Relaxed point defects in Rb2MgO2 (Ibam)

Each is one defect in a periodic cell, named by the atoms that it adds and removes. Nearby atoms may have rearranged, and its site needn't be the most stable one. Unless it was free, the lattice is the bulk crystal's, which may come from another functional.

One O vacancy (Mg10O19Rb20, charge +2), loosely relaxed in r2SCAN:
49
Lattice="3.1458 -5.4833 8.2414 3.1458 5.4833 8.2414 -9.4375 -5.4833 2.7471" pbc="T T T"
Mg -0.156 -0.19 1.626
Rb -5.315 -3.735 2.758
Rb -2.399 -1.688 2.914
Mg 0.077 0.029 4.203
O -8.293 -6.437 5.514
O -4.199 -4.481 5.511
Rb -0.945 -3.795 5.461
O -1.001 -0.996 5.494
O 1.113 1.021 5.546
Rb -7.042 -3.777 5.619
Rb -4.037 -1.715 5.64
Mg -3.14 -5.496 6.872
Mg 0.018 0 6.889
Rb -7.172 -7.201 8.213
O -2.051 -4.503 8.231
Rb 0.774 -3.779 8.201
O -5.192 -0.967 8.214
O -1.049 1.024 8.229
O -4.165 -6.505 8.283
Rb -5.348 -3.846 8.345
Rb -2.219 -1.701 8.278
O 1.062 -0.987 8.276
Rb 2.16 1.748 8.253
O 2.314 4.625 8.261
Mg -3.069 -5.502 9.61
Mg -0.041 0.024 9.617
Rb 2.14 -1.668 10.879
Rb -5.432 -6.991 10.962
O -2.033 -6.479 10.993
O -4.166 -4.502 10.977
O 2.142 -4.458 11.041
Rb -0.893 -3.754 10.999
Rb -4.015 -1.776 11.006
O -1.105 -0.971 10.98
O 0.989 1.045 10.984
Rb 3.998 1.658 10.984
Mg -3.089 -5.49 12.347
Mg -0.026 -0.002 12.365
Rb 3.829 -1.732 13.537
O -4.187 -6.484 13.695
O -2.059 -4.481 13.72
Rb 0.903 -3.823 13.667
O 1.023 -1.024 13.718
O 5.194 0.965 13.693
Rb -2.234 -1.679 13.754
Mg -3.14 -5.455 15.032
Rb -0.79 -3.781 16.379
Rb 2.315 -1.671 16.448
Mg -3.353 -5.718 17.604

One O vacancy (Mg10O19Rb20, charge +1, atomic moments summing to 0.4 μB), loosely relaxed in r2SCAN:
49
Lattice="3.1458 -5.4833 8.2414 3.1458 5.4833 8.2414 -9.4375 -5.4833 2.7471" pbc="T T T"
Mg -0.085 -0.07 1.501
Rb -5.326 -3.728 2.758
Rb -2.332 -1.688 2.845
Mg 0.044 0 4.166
O -8.349 -6.463 5.495
O -4.187 -4.481 5.506
Rb -0.922 -3.804 5.454
O -1.018 -1.01 5.505
O 1.099 0.992 5.521
Rb -7.074 -3.791 5.593
Rb -4.026 -1.692 5.593
Mg -3.137 -5.496 6.87
Mg 0.019 -0.006 6.88
Rb -7.186 -7.227 8.223
O -2.066 -4.492 8.229
Rb 0.779 -3.776 8.211
O -5.24 -0.989 8.23
O -1.032 1.02 8.233
O -4.173 -6.491 8.268
Rb -5.369 -3.832 8.326
Rb -2.238 -1.687 8.27
O 1.058 -0.995 8.265
Rb 2.187 1.736 8.251
O 2.181 4.562 8.258
Mg -3.085 -5.494 9.611
Mg -0.019 0.011 9.619
Rb 2.187 -1.705 10.909
Rb -5.442 -7.006 10.968
O -2.024 -6.453 10.994
O -4.154 -4.485 10.978
O 2.09 -4.497 11.04
Rb -0.876 -3.762 11.005
Rb -4.01 -1.73 11.007
O -1.084 -0.981 10.983
O 1.02 1.016 10.989
Rb 4.001 1.66 10.969
Mg -3.103 -5.483 12.356
Mg -0.014 -0.009 12.364
Rb 3.913 -1.727 13.602
O -4.19 -6.487 13.7
O -2.078 -4.479 13.741
Rb 0.91 -3.819 13.697
O 1.038 -1.021 13.723
O 5.167 0.946 13.7
Rb -2.241 -1.676 13.756
Mg -3.156 -5.476 15.068
Rb -0.802 -3.789 16.41
Rb 2.306 -1.666 16.455
Mg -3.266 -5.585 17.728

One Rb vacancy (Mg10O20Rb19, charge -1), relaxed in r2SCAN:
49
Lattice="3.1458 -5.4833 8.2414 3.1458 5.4833 8.2414 -9.4375 -5.4833 2.7471" pbc="T T T"
Mg -0.012 0.038 1.347
Rb -2.252 -1.659 2.745
Rb -5.498 -3.743 2.758
Mg 0.094 -0.075 4.124
O -8.409 -6.495 5.398
Rb -7.242 -3.753 5.433
O -1.108 -0.974 5.448
O -4.178 -4.485 5.519
Rb -0.79 -3.737 5.478
Rb -4.036 -1.663 5.478
O 1.117 0.934 5.511
Mg -3.058 -5.467 6.849
Mg 0.007 -0.068 6.837
O -4.015 -6.565 8.179
Rb -5.419 -3.842 8.21
Rb -2.285 -1.707 8.236
O -5.223 -0.991 8.234
O -1.062 1.009 8.187
O 2.079 4.495 8.229
O -2.079 -4.472 8.279
Rb 0.766 -3.885 8.331
O 0.886 -1.078 8.287
Rb 2.277 1.649 8.253
Rb -6.263 -7.37 9.632
Mg -3.142 -5.549 9.629
Mg -0.08 0.016 9.616
Rb 2.495 -1.608 10.592
O 1.034 1.002 10.948
O -5.266 -9.926 10.96
O -2.034 -6.458 11.021
O -4.262 -4.556 10.952
O 2.162 -4.451 11.017
O -1.15 -0.929 11
Rb 4.101 1.732 11.028
Rb -0.995 -3.715 11.089
Rb -3.986 -1.689 11.069
Mg -3.238 -5.557 12.343
Mg 0.001 -0.009 12.354
Rb 1.011 -3.717 13.619
Rb 3.994 -1.689 13.648
O -2.156 -4.454 13.689
O 1.156 -0.928 13.704
O -4.176 -6.494 13.814
Rb -2.507 -1.611 14.14
Mg -3.131 -5.445 15.116
Rb -0.764 -3.885 16.373
O -4.164 -4.441 16.493
Rb 2.291 -1.697 16.475
Mg -3.144 -5.478 17.847

One Mg vacancy (Mg9O20Rb20, charge -2), relaxed in r2SCAN:
49
Lattice="3.1458 -5.4833 8.2414 3.1458 5.4833 8.2414 -9.4375 -5.4833 2.7471" pbc="T T T"
Rb -1.741 -1.518 2.431
Rb -5.398 -3.683 2.776
O 1.161 -1.186 3.133
Mg 0.03 -0.036 4.28
Rb -7.709 -4.024 5.093
Rb -3.807 -1.68 5.263
O -4.212 -4.444 5.509
O -1.083 -1.03 5.629
O 1.088 0.891 5.699
Rb -0.665 -3.762 5.851
Mg -3.144 -5.423 6.869
Mg -0.04 -0.094 6.998
Rb -5.617 -3.765 7.897
O 1.992 4.299 7.863
O -5.204 -1.031 8.111
Rb 2.334 1.588 8.149
O -4.227 -6.397 8.225
O -2.079 -4.443 8.23
Rb -7.149 -7.306 8.324
O -1.099 0.965 8.317
O 1.024 -1.068 8.39
Rb -2.481 -1.68 8.478
Rb 1.425 -4.026 8.651
Mg -3.165 -5.377 9.574
Mg -0.039 0.02 9.688
O -5.216 -9.778 10.579
O -2.072 -6.4 10.885
Rb -5.384 -7.063 10.959
O -4.176 -4.403 10.987
Rb -0.889 -3.683 10.964
Rb 2.243 -1.58 11.022
O 1.034 1.081 10.994
O -1.069 -0.917 11.095
Rb 3.961 1.588 11.086
Rb -4.549 -1.515 11.313
O 2.075 -4.297 11.403
Mg -3.103 -5.464 12.293
Mg 0.023 0.107 12.407
O -4.166 -6.55 13.592
O -2.042 -4.52 13.664
Rb 4.011 -1.825 13.659
Rb -2.27 -1.7 13.724
Rb 0.897 -3.769 13.79
O 1.087 -0.913 13.755
Mg -3.101 -5.577 14.983
O -4.227 -4.592 16.282
Rb -0.894 -3.767 16.433
Rb 2.276 -1.695 16.497
Mg -3.17 -5.518 17.701

One Mg vacancy (Mg9O20Rb20, charge -1, atomic moments summing to 0.8 μB), relaxed in r2SCAN:
49
Lattice="3.1458 -5.4833 8.2414 3.1458 5.4833 8.2414 -9.4375 -5.4833 2.7471" pbc="T T T"
Rb -1.816 -1.545 2.473
Rb -5.356 -3.683 2.77
O 1.123 -1.151 3.093
Mg 0.031 -0.024 4.297
Rb -7.621 -3.982 5.128
Rb -3.832 -1.691 5.302
O -4.218 -4.46 5.509
O -1.076 -1.018 5.607
O 1.092 0.905 5.681
Rb -0.706 -3.763 5.815
Mg -3.144 -5.437 6.869
Mg -0.036 -0.084 6.991
Rb -5.578 -3.765 7.931
O 2.026 4.333 7.898
O -5.212 -1.019 8.135
O -4.223 -6.419 8.232
O -2.072 -4.459 8.231
Rb 2.331 1.581 8.156
Rb -7.142 -7.293 8.315
O -1.098 0.968 8.304
Rb -2.456 -1.692 8.441
O 1.035 -1.062 8.374
Rb 1.341 -3.987 8.612
Mg -3.162 -5.391 9.579
Mg -0.041 0.015 9.678
O -5.247 -9.798 10.613
O -2.068 -6.408 10.898
Rb -5.383 -7.055 10.966
O -4.178 -4.412 10.993
Rb -0.93 -3.682 10.966
Rb 2.244 -1.571 11.017
O 1.037 1.072 10.989
O -1.073 -0.924 11.084
Rb 3.962 1.577 11.079
Rb -4.478 -1.54 11.264
O 2.109 -4.319 11.367
Mg -3.101 -5.469 12.304
Mg 0.021 0.094 12.403
O -4.175 -6.545 13.609
O -2.043 -4.517 13.678
Rb 4.005 -1.811 13.669
Rb -2.246 -1.703 13.721
O 1.082 -0.934 13.749
Rb 0.878 -3.774 13.776
Mg -3.105 -5.568 14.992
O -4.233 -4.577 16.303
Rb -0.875 -3.773 16.448
Rb 2.252 -1.698 16.498
Mg -3.172 -5.506 17.688

One interstitial O atom (Mg10O21Rb20, charge -2), relaxed in r2SCAN:
51
Lattice="3.1458 -5.4833 8.2414 3.1458 5.4833 8.2414 -9.4375 -5.4833 2.7471" pbc="T T T"
Mg 0.087 -0.001 1.388
Rb -5.444 -3.969 2.6
Rb -2.46 -1.519 2.685
Mg 0.153 -0.018 4.101
O -4.47 -4.733 5.297
Rb -7.124 -3.613 5.363
O -8.246 -6.475 5.472
Rb -4.058 -1.953 5.536
O -0.912 -1.019 5.457
O 1.167 0.975 5.502
Rb -0.929 -3.818 5.593
Mg -3.304 -5.507 6.741
Mg 0.106 -0.028 6.837
O -2.658 -4.023 7.744
O -0.981 0.977 8.145
Rb -2.313 -1.526 8.225
O 1.182 -0.943 8.214
Rb -7.138 -7.223 8.342
O -4.065 -6.551 8.254
Rb -5.341 -3.869 8.288
O -5.318 -1.023 8.264
Rb 2.342 1.709 8.252
O 2.219 4.43 8.281
Rb 0.766 -3.84 8.439
Mg 0.064 0.024 9.538
Mg -2.844 -5.486 9.62
O -0.929 -5.421 9.616
O -1.008 -1.022 10.808
Rb -5.265 -7.189 10.932
Rb -4.011 -1.73 10.924
Rb 2.256 -1.671 10.904
O -5.178 -9.994 10.969
O -4.047 -4.468 11.01
O 2.315 -4.417 11.035
O 1.023 1.022 10.961
Rb 3.878 1.768 11.09
Rb -0.937 -3.643 11.366
O -2.564 -6.982 11.467
Mg -0.065 -0.053 12.256
Mg -3.244 -5.53 12.489
Rb 4.129 -1.75 13.627
O 0.982 -1.027 13.632
Rb 1.049 -3.849 13.747
O -2.076 -4.564 13.839
Rb -2.392 -1.771 13.76
O 5.231 1.034 13.819
O -4.446 -6.288 13.906
Mg -3.195 -5.449 15.181
Rb 2.319 -1.771 16.166
Rb -0.867 -3.798 16.414
Mg -3.153 -5.473 17.899

One interstitial O atom (Mg10O21Rb20, charge -1, atomic moments summing to 0.8 μB), loosely relaxed in r2SCAN:
51
Lattice="3.1458 -5.4833 8.2414 3.1458 5.4833 8.2414 -9.4375 -5.4833 2.7471" pbc="T T T"
Mg 0.075 -0.04 1.4
Rb -2.56 -1.479 2.515
Rb -5.465 -3.906 2.689
Mg 0.073 -0.061 4.124
O -4.419 -4.664 5.397
O -8.264 -6.479 5.507
Rb -7.149 -3.725 5.475
Rb -4.002 -1.895 5.493
O -0.971 -1.049 5.5
O 1.097 0.975 5.505
Rb -0.887 -3.848 5.688
Mg -3.298 -5.549 6.792
Mg 0.071 -0.041 6.867
O -2.639 -4.095 7.893
O -1.033 0.929 8.199
Rb -7.079 -7.164 8.312
O -4.106 -6.569 8.277
Rb -5.364 -3.851 8.303
Rb -2.33 -1.532 8.264
O -5.273 -1.023 8.253
O 1.172 -0.934 8.258
Rb 2.349 1.675 8.298
O 2.22 4.418 8.258
Rb 1.024 -3.733 8.365
O -1.074 -5.196 9.129
Mg -2.943 -5.54 9.636
Mg 0.041 0.021 9.592
O -1.042 -0.992 10.898
O -5.191 -9.99 11.006
Rb -5.28 -7.191 11.017
O -4.095 -4.484 11.003
O 2.201 -4.498 11.023
Rb -4.044 -1.75 10.957
Rb 2.256 -1.681 11.012
O 1.005 1.053 11.001
Rb 3.894 1.745 11.139
O -2.33 -6.74 11.23
Rb -0.935 -3.654 11.2
Mg -0.062 -0.01 12.313
Mg -3.193 -5.507 12.447
Rb 0.937 -3.913 13.713
Rb -2.346 -1.781 13.714
Rb 4.212 -1.738 13.654
O 0.972 -1.035 13.672
O -4.334 -6.368 13.845
O -2.032 -4.558 13.788
Mg -3.138 -5.457 15.147
Rb 2.257 -1.914 16.092
O -4.145 -4.442 16.536
Rb -0.868 -3.802 16.452
Mg -3.116 -5.481 17.888

One interstitial Rb atom (Mg10O20Rb21, charge +1), relaxed in r2SCAN:
51
Lattice="3.1458 -5.4833 8.2414 3.1458 5.4833 8.2414 -9.4375 -5.4833 2.7471" pbc="T T T"
Mg 0.046 0.013 1.376
Rb -5.481 -3.788 2.665
Rb -1.822 -2.12 3.146
Mg 0.068 0.019 4.125
Rb -4.101 -1.71 5.444
O -8.325 -6.441 5.486
O -4.191 -4.436 5.474
Rb -7.139 -3.753 5.468
O -0.886 -1.103 5.507
O 1.056 1.046 5.497
Rb -0.77 -4.024 5.632
Mg -3.207 -5.462 6.848
Mg 0.052 0 6.869
Rb 1.292 -3.394 8.046
Rb -7.115 -7.078 8.215
O -4.248 -6.442 8.236
O -2.074 -4.54 8.215
Rb -2.301 -1.717 8.155
O -5.24 -0.989 8.228
O -1.132 0.838 8.212
O 2.162 4.477 8.232
Rb -5.44 -3.755 8.258
O 1.185 -0.849 8.252
Rb 2.345 1.699 8.314
Rb 0.006 -5.632 9.604
Mg -3.18 -5.468 9.598
Mg 0.007 -0.007 9.608
Rb -4.09 -1.612 10.935
O -5.279 -9.902 10.974
Rb -5.334 -7.094 11.025
O -2.149 -6.488 10.982
O 2.083 -4.542 11
O -4.148 -4.418 10.988
O -1.171 -0.849 10.961
O 1.148 0.836 11.004
Rb 4.169 1.71 11.034
Rb 2.316 -1.717 11.06
Rb -1.271 -3.397 11.169
Mg -0.039 -0.001 12.346
Mg -3.146 -5.472 12.36
Rb 0.78 -4.027 13.587
O -4.189 -6.472 13.731
O -2.124 -4.452 13.733
Rb -2.312 -1.595 13.744
O 0.895 -1.103 13.711
Rb 4.099 -1.711 13.784
Mg -3.144 -5.491 15.101
Rb 1.806 -2.122 16.079
Rb -1.021 -3.774 16.425
O -4.161 -4.455 16.473
Mg -3.135 -5.475 17.843

One interstitial Mg atom (Mg11O20Rb20, charge +2), relaxed in r2SCAN:
51
Lattice="3.1458 -5.4833 8.2414 3.1458 5.4833 8.2414 -9.4375 -5.4833 2.7471" pbc="T T T"
Mg -0.289 0.022 1.365
Rb -5.368 -3.611 2.728
O 0.797 -0.95 2.678
Rb -2.079 -2.14 3.078
Mg -0.246 -0.034 4.087
Rb -0.71 -3.995 5.435
O 0.802 1.067 5.36
Rb -7.174 -3.891 5.467
O -1.011 -1.153 5.547
O -3.936 -4.415 5.612
Rb -3.984 -1.695 5.627
Mg -0.045 0.005 6.845
Mg -2.893 -5.519 6.886
Rb 1.069 -3.326 7.973
Rb -7.309 -7.097 8.096
O 1.201 -0.741 8.191
O -1.216 0.786 8.248
O -3.933 -6.431 8.297
Rb -5.404 -3.894 8.257
Rb -2.245 -1.846 8.297
Rb 2.226 1.877 8.25
O -1.469 -4.738 8.355
O -5.473 -1.105 8.396
Mg -2.844 -5.459 9.609
Mg 0.006 -5.51 9.607
Mg 0.005 0.021 9.607
Rb -5.366 -6.964 10.917
O -1.486 -6.249 10.858
O 1.482 -4.739 10.861
O -3.854 -4.439 10.945
Rb 2.266 -1.839 10.915
O -5.571 -9.927 11.017
Rb -4.059 -1.482 11.039
O -1.191 -0.741 11.023
O 1.227 0.786 10.967
Rb -1.05 -3.324 11.244
Mg -2.864 -5.463 12.336
Mg 0.056 0.003 12.37
O -3.96 -6.585 13.565
Rb -5.218 -3.838 13.606
Rb 3.985 -1.695 13.599
O 5.202 1.02 13.625
O 1.021 -1.154 13.67
O -2.049 -4.463 13.833
Rb 0.72 -3.996 13.787
Rb -2.121 -1.613 13.861
Mg -3.144 -5.556 15.102
Rb 2.081 -2.138 16.148
Rb -1.069 -3.837 16.595
O 4.642 -0.767 16.601
Mg -3.421 -5.465 17.868

O in place of one Rb atom (Mg10O21Rb19, charge -1), loosely relaxed in r2SCAN:
50
Lattice="3.1458 -5.4833 8.2414 3.1458 5.4833 8.2414 -9.4375 -5.4833 2.7471" pbc="T T T"
Mg -0.066 0.104 1.385
O -7.996 -4.78 2.644
Rb -2.271 -1.655 2.735
O 0.994 -0.958 2.68
Rb -5.307 -3.687 2.762
Mg 0.036 -0.014 4.146
Rb -7.179 -3.78 5.372
Rb -0.875 -3.674 5.444
O -4.159 -4.417 5.461
Rb -4.045 -1.595 5.489
O -1.165 -0.91 5.476
O 1.081 0.972 5.53
Mg -3.121 -5.391 6.853
Mg -0.081 0.029 6.857
O -4.136 -6.482 8.138
Rb -5.458 -3.747 8.203
O 0.81 -1.049 8.236
O -5.22 -0.935 8.228
Rb 2.216 1.7 8.244
O 2.091 4.569 8.242
O -2.193 -4.4 8.303
Rb 0.675 -3.833 8.265
Rb -2.317 -1.621 8.265
O -1.073 1.091 8.254
Rb -6.699 -7.173 9.066
Mg -3.25 -5.531 9.625
Mg -0.069 0.007 9.632
Rb 2.669 -1.646 10.254
O 1.076 0.988 10.945
O -2.066 -6.417 10.975
O -4.362 -4.581 10.981
Rb -0.983 -3.734 11.017
O -1.128 -0.937 11.03
Rb 4.073 1.741 11.013
O -5.92 -9.213 11.143
O 2.068 -4.449 11.066
Rb -3.998 -1.829 11.056
Mg -3.25 -5.541 12.327
Mg 0.054 -0.02 12.352
Rb 3.893 -1.663 13.499
Rb 0.895 -3.657 13.632
O -2.184 -4.402 13.664
O 5.23 1.039 13.715
O -4.112 -6.518 13.809
O 1.132 -0.887 13.775
Rb -2.435 -1.569 13.964
Mg -3.122 -5.414 15.101
Rb 2.286 -1.603 16.417
Rb -0.801 -3.759 16.481
Mg -3.183 -5.461 17.822

O in place of one Rb atom (Mg10O21Rb19, charge -3), relaxed in r2SCAN:
50
Lattice="3.1458 -5.4833 8.2414 3.1458 5.4833 8.2414 -9.4375 -5.4833 2.7471" pbc="T T T"
Mg -0.03 -0.211 1.423
O -8.299 -4.908 2.844
Rb -5.473 -3.756 2.81
Rb -2.29 -1.832 2.766
O 0.959 -1.136 2.857
Mg -0.005 -0.023 4.166
Rb -7.478 -3.694 5.228
O -4.032 -4.305 5.357
Rb -4.107 -1.427 5.422
Rb -0.682 -3.601 5.458
O -1.248 -0.828 5.479
O 1.06 0.968 5.525
Mg -2.979 -5.264 6.788
Mg -0.14 0.09 6.85
O -4.15 -6.315 7.948
O -1.827 -4.289 8.009
Rb -5.483 -3.755 7.968
Rb -2.307 -1.651 8.128
O 0.737 -1.055 8.176
Rb 2.388 1.52 8.187
O -5.205 -1.054 8.318
O -1.119 1.11 8.271
O 1.99 4.333 8.31
Rb 0.898 -3.844 8.395
Rb -6.786 -7.21 8.98
Mg -0.09 0.01 9.597
Mg -3.703 -5.982 9.79
Rb 2.619 -1.628 10.227
O 1.185 0.911 10.841
O -4.805 -7.201 10.947
Rb -3.877 -1.766 10.944
O -2.033 -6.513 10.971
O 2.176 -4.498 10.969
O -4.18 -4.45 11.028
Rb -1.305 -3.904 10.972
O -1.075 -0.937 11.034
Mg -3.696 -6.099 12.126
Mg 0.143 0.023 12.294
Rb 0.751 -3.586 13.603
Rb 3.895 -1.679 13.593
Rb -5.144 -3.813 13.72
O 1.195 -0.854 13.697
Rb -2.37 -1.48 13.879
O 5.25 0.937 13.904
O -4.064 -6.493 13.982
O -1.97 -4.212 14.115
Mg -3.04 -5.396 15.24
Rb 2.214 -1.549 16.495
Rb -0.959 -3.644 16.733
Mg -3.163 -5.655 17.949

O in place of one Rb atom (Mg10O21Rb19, charge -2, atomic moments summing to 0.9 μB), loosely relaxed in r2SCAN:
50
Lattice="3.1458 -5.4833 8.2414 3.1458 5.4833 8.2414 -9.4375 -5.4833 2.7471" pbc="T T T"
Mg -0.062 -0.002 1.373
Rb -2.282 -1.748 2.715
O 1.004 -1.047 2.684
Rb -5.555 -3.705 2.771
Mg 0.04 -0.104 4.138
Rb -0.779 -3.756 5.44
O -1.19 -0.979 5.439
O -4.15 -4.453 5.458
Rb -7.156 -3.911 5.526
Rb -4.058 -1.621 5.451
O 1.082 0.875 5.531
Mg -3.1 -5.472 6.823
Mg -0.105 -0.067 6.838
O -4.107 -6.589 8.068
Rb -2.306 -1.795 8.24
O 0.705 -1.181 8.233
O -1.113 1.011 8.213
Rb 2.303 1.522 8.232
O -2.145 -4.536 8.263
Rb -5.344 -3.764 8.284
O -5.196 -0.961 8.315
O 2.036 4.435 8.264
Rb 0.699 -3.945 8.373
Rb -6.592 -7.333 9.217
Mg -0.112 -0.039 9.612
Mg -3.353 -5.655 9.679
Rb 2.765 -1.734 10.155
O -3.877 -4.068 10.946
O 1.089 0.925 10.891
Rb 4.152 1.679 10.929
O -5.397 -9.905 10.992
O -2.027 -6.485 10.985
O -4.975 -5.965 11.022
O 2.124 -4.504 11.036
Rb -1.117 -3.775 11.046
Rb -3.949 -1.396 11.028
O -1.177 -0.915 11.03
Mg -3.367 -5.688 12.287
Mg 0.047 -0.028 12.32
Rb 0.898 -3.709 13.538
Rb 3.877 -1.744 13.532
O -2.205 -4.509 13.724
O 1.13 -0.946 13.708
O 5.17 0.927 13.73
O -4.055 -6.68 13.895
Rb -2.421 -1.68 13.953
Mg -3.13 -5.521 15.147
Rb -0.804 -3.869 16.414
Rb 2.243 -1.681 16.447
Mg -3.228 -5.504 17.875

O in place of one Mg atom (Mg9O21Rb20, charge -2), loosely relaxed in r2SCAN:
50
Lattice="3.1458 -5.4833 8.2414 3.1458 5.4833 8.2414 -9.4375 -5.4833 2.7471" pbc="T T T"
Rb -5.349 -3.683 2.765
Rb -2.158 -1.59 2.993
Mg 0.099 0 4.27
Rb -7.589 -3.987 5.117
O -4.184 -4.437 5.53
Rb -3.917 -1.686 5.618
O -1.076 -1.023 5.579
O 1.082 0.911 5.764
O -8.097 -6.575 5.965
Rb -0.556 -3.733 5.989
Mg -3.088 -5.411 6.872
Mg -0.076 -0.121 6.998
O 2.072 4.233 7.448
Rb -5.583 -3.794 8.031
O -5.188 -0.983 7.991
O -4.165 -6.396 8.226
O -2.024 -4.433 8.238
Rb 2.305 1.515 8.213
O -1.141 0.925 8.325
Rb -7.091 -7.243 8.366
O 0.975 -1.116 8.388
Rb 1.566 -4.162 8.737
Rb -2.527 -1.7 8.693
O 1.956 4.103 8.923
Mg -3.098 -5.386 9.562
Mg -0.067 -0.004 9.689
O -5.136 -9.801 10.549
O -2.044 -6.402 10.9
O -4.144 -4.372 10.919
Rb 2.242 -1.514 10.908
Rb -5.296 -7.083 10.952
Rb -0.811 -3.685 10.955
O 1.012 1.066 10.976
O -1.049 -0.932 11.129
Rb 3.881 1.741 11.119
O 2.205 -4.18 11.445
Rb -4.693 -1.498 11.443
Mg -3.085 -5.403 12.257
Mg 0.058 0.112 12.424
Rb 4.014 -1.873 13.427
O -4.185 -6.458 13.547
O -2.002 -4.478 13.614
Rb -2.23 -1.682 13.719
Rb 0.957 -3.724 13.764
O 1.158 -0.876 13.758
Mg -3.119 -5.476 14.908
O -4.173 -4.5 16.243
Rb -0.796 -3.706 16.385
Rb 2.416 -1.72 16.463
Mg -3.026 -5.401 17.549

O in place of one Mg atom (Mg9O21Rb20, charge -1, atomic moments summing to 0.8 μB), loosely relaxed in r2SCAN:
50
Lattice="3.1458 -5.4833 8.2414 3.1458 5.4833 8.2414 -9.4375 -5.4833 2.7471" pbc="T T T"
Rb -5.347 -3.689 2.766
Rb -2.209 -1.632 2.997
Mg 0.053 0.004 4.295
Rb -7.571 -3.936 5.131
O -4.179 -4.444 5.531
Rb -3.969 -1.686 5.611
O -1.089 -1.009 5.581
O 1.093 0.904 5.712
O -8.196 -6.567 5.907
Rb -0.63 -3.733 5.921
Mg -3.092 -5.426 6.878
Mg -0.063 -0.107 6.993
O 2.151 4.22 7.519
Rb -5.559 -3.779 8.042
O -5.186 -0.969 8.034
O -4.184 -6.393 8.233
O -2.003 -4.467 8.242
Rb 2.31 1.505 8.21
O -1.108 0.954 8.308
Rb -7.102 -7.261 8.357
O 0.985 -1.114 8.371
Rb -2.457 -1.709 8.587
Rb 1.509 -4.101 8.661
O 2.064 4.146 8.954
Mg -3.103 -5.392 9.574
Mg -0.062 -0.004 9.682
O -5.131 -9.774 10.585
O -2.051 -6.403 10.924
O -4.145 -4.369 10.936
Rb -0.85 -3.685 10.936
Rb 2.235 -1.543 10.918
Rb -5.286 -7.071 10.953
O 1.033 1.041 10.977
O -1.064 -0.933 11.114
Rb 3.882 1.69 11.093
Rb -4.52 -1.511 11.342
O 2.179 -4.255 11.393
Mg -3.092 -5.4 12.281
Mg 0.051 0.096 12.419
Rb 4.012 -1.833 13.477
O -4.195 -6.453 13.584
O -2.03 -4.458 13.649
Rb -2.208 -1.677 13.729
Rb 0.911 -3.739 13.751
O 1.136 -0.914 13.756
Mg -3.131 -5.467 14.946
O -4.203 -4.509 16.298
Rb -0.772 -3.698 16.408
Rb 2.414 -1.707 16.495
Mg -2.998 -5.365 17.582

O in place of one Mg atom (Mg9O21Rb20, charge +1, atomic moments summing to 0.8 μB), relaxed in r2SCAN:
50
Lattice="3.1458 -5.4833 8.2414 3.1458 5.4833 8.2414 -9.4375 -5.4833 2.7471" pbc="T T T"
O -0.005 -0.304 1.373
O 0.569 -1.115 2.448
Rb -2.292 -1.666 2.734
Rb -5.305 -3.705 2.75
Mg -0.158 0.015 4.119
Rb -7.47 -3.866 5.224
O 1.137 0.81 5.357
O -4.211 -4.483 5.475
Rb -4.034 -1.696 5.494
O -1.065 -1.054 5.467
Rb -0.797 -3.809 5.722
Mg 0.036 -0.066 6.814
Mg -3.141 -5.446 6.865
Rb -5.487 -3.81 8.008
O -0.961 1.029 8.146
O -4.203 -6.445 8.237
Rb -2.251 -1.696 8.239
O 1.075 -1.043 8.216
Rb 2.363 1.565 8.161
Rb -7.124 -7.339 8.308
O -2.071 -4.483 8.255
O -5.222 -1.053 8.268
Rb 1.179 -3.864 8.507
O 2.576 4.37 8.535
Mg -3.168 -5.423 9.628
Mg 0.01 0.022 9.569
O -5.004 -9.77 10.671
O 1.079 1.029 10.932
Rb -5.367 -7.069 10.989
O -2.096 -6.416 11
O -4.212 -4.451 11.041
Rb -0.981 -3.703 10.984
Rb -3.999 -1.66 11.002
Rb 2.229 -1.588 10.984
O -1.042 -0.931 10.973
Rb 3.94 1.566 11.066
O 1.863 -4.291 11.302
Mg 0.032 0.06 12.344
Mg -3.147 -5.463 12.403
Rb 3.989 -1.855 13.665
Rb -2.16 -1.681 13.735
O 1.065 -0.964 13.735
O -4.213 -6.526 13.757
O -2.175 -4.457 13.827
Rb 0.799 -3.77 13.758
O 5.161 0.812 13.867
Mg -3.174 -5.549 15.16
Rb -0.79 -3.767 16.458
Rb 2.17 -1.679 16.48
Mg -2.983 -5.463 17.856

Rb in place of one O atom (Mg10O19Rb21, charge +1), loosely relaxed in r2SCAN:
50
Lattice="3.1458 -5.4833 8.2414 3.1458 5.4833 8.2414 -9.4375 -5.4833 2.7471" pbc="T T T"
Mg -0.013 0.02 1.443
O 1.006 -1.031 2.786
Rb -2.174 -1.683 2.85
Rb -5.045 -3.341 3.199
Mg 0.013 -0.015 4.165
O -4.029 -4.324 5.546
Rb -0.893 -3.872 5.474
O -1.025 -1.039 5.519
O 1.046 0.98 5.54
Rb -3.967 -1.411 5.645
Rb -7.197 -3.691 5.681
Mg -3.117 -5.463 6.889
Mg -0.01 -0.021 6.894
Rb -1.914 -2.088 8.033
Rb -7.343 -7.301 8.213
O -4.299 -6.304 8.231
O -5.276 -0.893 8.185
O -1.041 1.012 8.239
Rb 2.126 1.675 8.222
O -1.974 -4.636 8.269
Rb 0.834 -3.893 8.339
Rb -5.4 -3.737 8.304
O 0.952 -1.066 8.286
O 2.169 4.482 8.278
Mg -3.135 -5.484 9.623
Mg -0.024 0.008 9.647
Rb -3.191 0.125 9.599
Rb -5.57 -7.038 10.908
O -4.321 -4.607 10.941
Rb 2.237 -1.734 10.929
O -1.993 -6.286 11.037
O -1.14 -0.893 11.038
O 1.06 0.978 10.991
Rb 3.899 1.589 11.006
O 2.081 -4.497 11.063
Rb -0.92 -3.69 11.119
Rb -4.359 -2.088 11.282
Mg -3.224 -5.457 12.345
Mg 0.022 0.01 12.388
O -4.247 -6.494 13.697
O -2.346 -4.31 13.705
Rb 1.013 -3.778 13.706
Rb 3.898 -1.726 13.732
Rb -2.412 -1.346 13.676
O 5.029 0.894 13.706
O 0.992 -1.052 13.751
Mg -3.279 -5.456 15.073
Rb -1.177 -3.323 15.95
Rb 2.319 -1.699 16.586
Mg -3.281 -5.498 17.785
